Crystal record: SnFe3Ge2 (P6/mmm)

This crystal was modelled from SnCo3Ge2 (P6/mmm; itself a constructed crystal) by replacing Co by Fe.

How was it computed?
Our DFT code relaxed the cell in r2SCAN, with our DFT code's soft PAW datasets, plane waves to 500 eV, Gaussian smearing of 0.1 eV. A copy was also relaxed with the hybrid HSE06 (our DFT code) and PBEsol (our DFT code).

Computing times, on virtual CPUs of a shared AMD EPYC server
Method | k-points | One run
r2SCAN (our DFT code) | 9×9×10 | 88 s on 1 CPU
PBEsol (our DFT code) | 9×9×10 | 69 s on 1 CPU
r2SCAN+SOC (VASP) | 9×9×10 | not given
MS0 (VASP) | 9×9×10 | not given
r2SCAN+rVV10 (our DFT code) | 9×9×10 | 63 s on 1 CPU
HSE06 (our DFT code) | 7×7×8 | 45 s on 8 CPUs
One run is the wall time to compute the 6-atom cell from scratch, at fixed geometry with those k-points, plus any analysis of its bands, orbitals and charges, which differs between methods.

r2SCAN tends to overstate a metal's moments. HSE06 tends to make a metal's bands too wide and its moments too large, so a GGA is often nearer to measurement. The density of states is a broadened average over interpolated bands, and can be 20% or more from the value at the Fermi level itself. Bulk SnFe3Ge2 was computed with parallel spins. At its relaxed geometry under PBEsol, the lower of two antiparallel starts ends within 15 meV per magnetic atom, so the true order is left open. That test may not hold for r2SCAN, which finds much larger moments.

Where are the atoms?
The crystal is hexagonal (P6/mmm). Its primitive cell in POSCAR format:
SnFe3Ge2
1.0
5.1911 0 0
-2.5955 4.4956 0
0 0 4.0471
Fe Ge Sn
3 2 1
Direct
0.5 0 0
0.5 0.5 0
0 0.5 0
0.3333 0.6667 0.5
0.6667 0.3333 0.5
0 0 0

What does the calculation predict?
Property | r2SCAN | HSE06 | PBEsol
Formation energy (eV/atom) | 0.050 | 0.034 | −0.151
Spin moment per atom (μB) | 1.10 | 1.33 | 0.56
Volume per atom (Å³) | 15.74 | 16.66 | 14.58
Bulk modulus (GPa) | n/a | n/a | 163
Density of states at E_F (states/eV per atom) | 0.54 | 0.29 | 1.07

It has no band gap in r2SCAN, and the states at the Fermi level are mainly Fe d. It has none in HSE06 either. The machine-learned potential PET-OMat-S disagrees on the bulk modulus, giving 104 GPa.

What is known of its stability?
At 0 K, r2SCAN finds no imaginary vibration at the zone centre. In r2SCAN it is unstable against its elements.